Relaxed structures: P4/nmm PrOBr(001) on Fd-3m Ge(110)

4 cells of PrOBr(001) on 3 of Ge(110), with [100] along [1-10]; the film is strained by +3.4% and −2.5% in the plane and −0.5% along its normal. The learned potential PET-MAD placed the film on the substrate, for up to three pairs of terminations. DFT then relaxed up to 6 Å on each side of the interface, with the rest of the substrate held and the rest of the film rigid, and the same atoms of each slab alone.

The interface (24 Br, 66 Ge, 6 H, 24 O and 24 Pr atoms), relaxed in r2SCAN+rVV10:
144
Lattice="4.0008 0 0 0 16.974 0 0 0 57.6" pbc="T T F"
H 0.011 1.942 6.672
H 2.002 5.136 6.668
H 0.011 7.6 6.672
H 2.002 10.793 6.668
H 0.011 13.258 6.672
H 2.002 16.451 6.668
Ge 0.004 2.852 7.914
Ge 2.004 4.229 7.914
Ge 0.004 8.509 7.914
Ge 2.004 9.887 7.914
Ge 0.004 14.168 7.914
Ge 2.004 15.545 7.914
Ge 2.004 0.001 9.886
Ge 0.004 1.418 9.885
Ge 2.004 5.659 9.886
Ge 0.004 7.076 9.885
Ge 2.004 11.317 9.886
Ge 0.004 12.734 9.885
Ge 0.002 2.829 11.888
Ge 2.003 4.246 11.888
Ge 0.002 8.487 11.888
Ge 2.003 9.904 11.888
Ge 0.002 14.145 11.888
Ge 2.003 15.562 11.888
Ge 2 0 13.889
Ge 0 1.415 13.889
Ge 2 5.658 13.889
Ge 0 7.072 13.889
Ge 2 11.316 13.889
Ge 0 12.73 13.889
Ge 0 2.829 15.889
Ge 2 4.244 15.889
Ge 0 8.487 15.889
Ge 2 9.902 15.889
Ge 0 14.145 15.889
Ge 2 15.559 15.889
Ge 2 0 17.889
Ge 0 1.415 17.889
Ge 2 5.658 17.889
Ge 0 7.072 17.889
Ge 2 11.316 17.889
Ge 0 12.73 17.889
Ge 0 2.829 19.89
Ge 2 4.244 19.89
Ge 0 8.487 19.89
Ge 2 9.902 19.89
Ge 0 14.145 19.89
Ge 2 15.559 19.89
Ge 2 0 21.89
Ge 0 1.415 21.89
Ge 2 5.658 21.89
Ge 0 7.072 21.89
Ge 2 11.316 21.89
Ge 0 12.73 21.89
Ge 3.999 2.83 23.897
Ge 1.999 4.253 23.884
Ge 3.999 8.508 23.861
Ge 1.998 9.907 23.904
Ge 3.999 14.154 23.906
Ge 1.999 15.596 23.939
Ge 1.997 5.679 25.865
Ge 3.998 7.098 25.868
Ge 3.998 12.62 25.866
Ge 3.998 1.436 25.956
Ge 1.997 11.217 25.977
Ge 1.998 16.972 26.002
Ge 3.998 3.366 27.441
Ge 3.997 14.455 27.393
Ge 3.996 8.837 27.585
Ge 1.997 4.645 28.14
Ge 1.996 15.652 28.14
Ge 1.996 10.119 28.258
Br 3.997 8.004 30.513
Br 3.997 12.735 30.483
Br 3.997 16.969 30.743
Br 3.997 3.883 30.841
Pr 1.996 10.433 32.026
Pr 1.996 6.1 32.2
Pr 1.996 14.707 32.153
Pr 1.996 1.903 32.338
O 1.996 8.313 33.241
O 3.997 10.417 33.225
O 1.996 12.518 33.246
O 1.996 4.055 33.441
O 3.997 6.176 33.404
O 3.997 14.642 33.37
O 1.996 16.74 33.421
O 3.997 1.907 33.544
Pr 3.997 8.316 34.46
Pr 3.997 12.518 34.456
Pr 3.997 4.054 34.636
Pr 3.997 16.739 34.621
Br 1.996 1.918 36.039
Br 1.996 6.161 36.039
Br 1.996 10.405 36.039
Br 1.996 14.648 36.039
Br 3.997 4.04 38.037
Br 3.997 8.283 38.037
Br 3.997 12.527 38.037
Br 3.997 16.77 38.037
Pr 1.996 1.918 39.522
Pr 1.996 6.161 39.522
Pr 1.996 10.405 39.522
Pr 1.996 14.649 39.522
O 3.997 1.918 40.712
O 1.996 4.04 40.694
O 3.997 6.161 40.712
O 1.996 8.283 40.694
O 3.997 10.405 40.712
O 1.996 12.527 40.694
O 3.997 14.649 40.712
O 1.996 16.77 40.694
Pr 3.997 4.04 41.883
Pr 3.997 8.283 41.883
Pr 3.997 12.527 41.883
Pr 3.997 16.77 41.883
Br 1.996 1.918 43.369
Br 1.996 6.161 43.369
Br 1.996 10.405 43.369
Br 1.996 14.648 43.369
Br 3.997 4.04 45.366
Br 3.997 8.283 45.366
Br 3.997 12.527 45.366
Br 3.997 16.77 45.366
Pr 1.996 1.92 46.864
Pr 1.996 6.164 46.864
Pr 1.996 10.407 46.864
Pr 1.996 14.651 46.864
O 0.002 1.92 48.086
O 2 4.04 48.072
O 0.002 6.163 48.086
O 2 8.283 48.072
O 0.002 10.407 48.086
O 2 12.527 48.072
O 0.002 14.65 48.086
O 2 16.77 48.072
Pr 4 4.038 49.288
Pr 4 8.281 49.288
Pr 4 12.525 49.288
Pr 4 16.768 49.288
Br 1.995 1.918 50.882
Br 1.995 6.161 50.882
Br 1.995 10.405 50.882
Br 1.995 14.649 50.882

The strained slab of P4/nmm PrOBr(001) alone (24 Br, 24 O and 24 Pr atoms), relaxed in r2SCAN+rVV10:
72
Lattice="4.0008 0 0 0 16.974 0 0 0 33.6" pbc="T T F"
Br 3.994 4.037 6.688
Br 3.994 8.281 6.688
Br 3.994 12.524 6.688
Br 3.994 16.768 6.688
Pr 1.994 1.916 8.283
Pr 1.994 6.159 8.283
Pr 1.994 10.403 8.283
Pr 1.994 14.646 8.283
O 1.994 4.037 9.438
O 1.994 8.281 9.438
O 1.994 12.524 9.438
O 1.994 16.768 9.438
O 3.994 1.916 9.486
O 3.994 6.159 9.486
O 3.994 10.403 9.486
O 3.994 14.646 9.486
Pr 3.994 4.037 10.646
Pr 3.994 8.281 10.646
Pr 3.994 12.524 10.646
Pr 3.994 16.768 10.646
Br 1.994 1.915 12.137
Br 1.994 6.159 12.137
Br 1.994 10.402 12.137
Br 1.994 14.646 12.137
Br 3.995 4.037 14.135
Br 3.995 8.281 14.135
Br 3.995 12.524 14.135
Br 3.995 16.768 14.135
Pr 1.994 1.916 15.62
Pr 1.994 6.159 15.62
Pr 1.994 10.403 15.62
Pr 1.994 14.646 15.62
O 3.994 1.916 16.81
O 1.994 4.037 16.792
O 3.994 6.159 16.81
O 1.994 8.281 16.792
O 3.994 10.403 16.81
O 1.994 12.524 16.792
O 3.994 14.646 16.81
O 1.994 16.768 16.792
Pr 3.994 4.037 17.981
Pr 3.994 8.281 17.981
Pr 3.994 12.524 17.981
Pr 3.994 16.768 17.981
Br 1.994 1.915 19.466
Br 1.994 6.159 19.466
Br 1.994 10.402 19.466
Br 1.994 14.646 19.466
Br 3.995 4.037 21.464
Br 3.995 8.281 21.464
Br 3.995 12.524 21.464
Br 3.995 16.768 21.464
Pr 1.994 1.918 22.962
Pr 1.994 6.161 22.962
Pr 1.994 10.405 22.962
Pr 1.994 14.648 22.962
O 4 1.917 24.184
O 1.998 4.037 24.17
O 4 6.161 24.184
O 1.998 8.281 24.17
O 4 10.404 24.184
O 1.998 12.524 24.17
O 4 14.648 24.184
O 1.998 16.768 24.17
Pr 3.998 4.035 25.386
Pr 3.998 8.279 25.386
Pr 3.998 12.522 25.386
Pr 3.998 16.766 25.386
Br 1.993 1.916 26.98
Br 1.993 6.159 26.98
Br 1.993 10.403 26.98
Br 1.993 14.646 26.98
